Relaxed surfaces of Zr3ZnN (Cmcm)

Miller indices refer to the conventional cell with roughly a = 3.4 Å, b = 11.5 Å, c = 8.9 Å. A slab's termination, or an adsorbate's site, needn't be the most stable one. Unless it was free, the lattice is the bulk crystal's, which may come from another functional.

A (010) slab (4 N, 4 Zn and 12 Zr atoms), relaxed in r2SCAN:
20
Lattice="3.3521 0 0 0 8.8849 0 0 0 26.358" pbc="T T F"
Zn 0 2.221 7.599
Zr 0 4.934 8.918
Zr 0 8.393 8.918
Zr 1.676 2.221 9.749
N 1.676 4.472 10.284
N 1.676 8.856 10.284
Zr 1.676 6.664 10.937
Zr 0 0.414 11.742
Zr 0 4.028 11.742
Zn 1.676 2.221 13.192
Zn 0 6.664 13.166
Zr 1.676 4.857 14.616
Zr 1.676 8.47 14.616
Zr 0 2.221 15.421
N 0 0.029 16.074
N 0 4.413 16.074
Zr 0 6.664 16.609
Zr 1.676 0.492 17.439
Zr 1.676 3.951 17.439
Zn 1.676 6.664 18.759

A (010) slab with H added as an adsorbate (1 H, 8 N, 8 Zn and 24 Zr atoms), relaxed in r2SCAN with the first 20 atoms held:
41
Lattice="6.7041 0 0 0 8.8849 0 0 0 26.358" pbc="T T F"
Zn 0 2.221 6.349
Zn 3.352 2.221 6.349
Zr 0 4.934 7.668
Zr 3.352 4.934 7.668
Zr 0 8.393 7.668
Zr 3.352 8.393 7.668
Zr 1.676 2.221 8.499
Zr 5.028 2.221 8.499
N 1.676 4.472 9.034
N 5.028 4.472 9.034
N 1.676 8.856 9.034
N 5.028 8.856 9.034
Zr 1.676 6.664 9.687
Zr 5.028 6.664 9.687
Zr 0 0.414 10.492
Zr 3.352 0.414 10.492
Zr 0 4.028 10.492
Zr 3.352 4.028 10.492
Zn 0 6.664 11.916
Zn 3.352 6.664 11.916
Zn 1.679 2.221 11.937
Zn 5.025 2.221 11.937
Zr 1.678 4.863 13.37
Zr 5.027 4.863 13.37
Zr 1.678 8.464 13.371
Zr 5.026 8.465 13.37
Zr 0.001 2.221 14.146
Zr 3.352 2.221 14.172
N 0 0.033 14.815
N 3.353 0.029 14.832
N 0 4.409 14.815
N 3.353 4.413 14.832
Zr -0.001 6.664 15.38
Zr 3.353 6.664 15.374
Zr 1.674 0.499 16.19
Zr 5.029 0.5 16.189
Zr 1.674 3.944 16.189
Zr 5.03 3.942 16.189
H 6.684 2.223 16.538
Zn 1.688 6.664 17.525
Zn 5.016 6.667 17.527

A (010) slab with H added as an adsorbate (1 H, 8 N, 8 Zn and 24 Zr atoms), relaxed in r2SCAN with the first 20 atoms held:
41
Lattice="6.7041 0 0 0 8.8849 0 0 0 26.358" pbc="T T F"
Zn 0 2.221 6.349
Zn 3.352 2.221 6.349
Zr 0 4.934 7.668
Zr 3.352 4.934 7.668
Zr 0 8.393 7.668
Zr 3.352 8.393 7.668
Zr 1.676 2.221 8.499
Zr 5.028 2.221 8.499
N 1.676 4.472 9.034
N 5.028 4.472 9.034
N 1.676 8.856 9.034
N 5.028 8.856 9.034
Zr 1.676 6.664 9.687
Zr 5.028 6.664 9.687
Zr 0 0.414 10.492
Zr 3.352 0.414 10.492
Zr 0 4.028 10.492
Zr 3.352 4.028 10.492
Zn 0 6.664 11.916
Zn 3.352 6.664 11.916
Zn 1.676 2.221 11.921
Zn 5.028 2.221 11.936
Zr 1.676 4.859 13.349
Zr 1.676 8.468 13.349
Zr 5.028 4.863 13.387
Zr 5.028 8.464 13.387
Zr 0.011 2.221 14.152
Zr 3.341 2.221 14.152
N 3.362 0.032 14.827
N 6.694 0.032 14.827
N 3.362 4.411 14.827
N 6.694 4.411 14.827
Zr 0.021 6.664 15.364
Zr 3.332 6.664 15.364
Zr 1.676 0.48 16.176
Zr 5.028 0.597 16.235
Zr 5.028 3.845 16.235
Zr 1.676 3.962 16.176
H 5.028 2.221 17.536
Zn 1.676 6.664 17.536
Zn 5.028 6.664 17.49

A (010) slab with H added as an adsorbate (1 H, 8 N, 8 Zn and 24 Zr atoms), relaxed in r2SCAN with the first 20 atoms held:
41
Lattice="6.7041 0 0 0 8.8849 0 0 0 26.358" pbc="T T F"
Zn 0 2.221 6.349
Zn 3.352 2.221 6.349
Zr 0 4.934 7.668
Zr 3.352 4.934 7.668
Zr 0 8.393 7.668
Zr 3.352 8.393 7.668
Zr 1.676 2.221 8.499
Zr 5.028 2.221 8.499
N 1.676 4.472 9.034
N 5.028 4.472 9.034
N 1.676 8.856 9.034
N 5.028 8.856 9.034
Zr 1.676 6.664 9.687
Zr 5.028 6.664 9.687
Zr 0 0.414 10.492
Zr 3.352 0.414 10.492
Zr 0 4.028 10.492
Zr 3.352 4.028 10.492
Zn 0 6.664 11.916
Zn 3.352 6.664 11.916
Zn 1.683 2.222 11.946
Zn 5.021 2.222 11.946
Zr 1.662 4.878 13.392
Zr 5.042 4.878 13.392
Zr 1.671 8.461 13.366
Zr 5.033 8.461 13.366
Zr 0 2.228 14.164
Zr 3.352 2.221 14.173
N 0 0.032 14.763
N 3.352 0.035 14.838
N 3.352 4.411 14.828
N 0 4.442 14.864
Zr 3.352 6.676 15.342
Zr 0 6.694 15.516
Zr 1.639 0.469 16.205
Zr 5.065 0.469 16.205
Zr 1.675 3.915 16.2
Zr 5.029 3.915 16.2
H 0 8.293 17.158
Zn 1.973 6.47 17.588
Zn 4.731 6.47 17.588
